Relaxed structures from a DFT study of a free-standing 0.99 nm thick (001) film of Ru2Si (Pnma); 16 atomic layers, both faces Si-terminated and cut 0.24 Å above the next Ru layer

They can include metastable forms, forms that only their symmetry keeps from distorting, and reference structures, such as a clean host or a free molecule. Many lattices were held, and may come from another functional.

A film (10 Ru and 6 Si atoms), relaxed in PBEsol:
16
Lattice="4.0088 0 0 0 5.2693 0 0 0 23.8" pbc="T T F"
Si 1.002 0.916 7.657
Ru 1.002 3.568 7.788
Ru 3.007 1.778 8.624
Si 3.007 4.255 8.919
Ru 1.002 0.09 9.856
Ru 1.002 2.762 10.347
Si 3.007 1.549 11.058
Ru 3.007 4.348 11.407
Ru 1.002 0.921 12.393
Si 1.002 3.721 12.742
Ru 3.007 2.507 13.453
Ru 3.007 5.179 13.944
Si 1.002 1.014 14.881
Ru 1.002 3.491 15.176
Ru 3.007 1.701 16.012
Si 3.007 4.353 16.143

A film (10 Ru and 6 Si atoms), relaxed in r2SCAN:
16
Lattice="4.0088 0 0 0 5.2693 0 0 0 23.8" pbc="T T F"
Si 1.002 0.934 7.631
Ru 1.002 3.611 7.737
Ru 3.007 1.754 8.583
Si 3.007 4.18 8.938
Ru 1.002 0.093 9.836
Ru 1.002 2.76 10.337
Si 3.007 1.543 11.04
Ru 3.007 4.35 11.413
Ru 1.002 0.92 12.387
Si 1.002 3.726 12.76
Ru 3.007 2.509 13.463
Ru 3.007 5.177 13.964
Si 1.002 1.09 14.862
Ru 1.002 3.515 15.217
Ru 3.007 1.659 16.063
Si 3.007 4.335 16.169
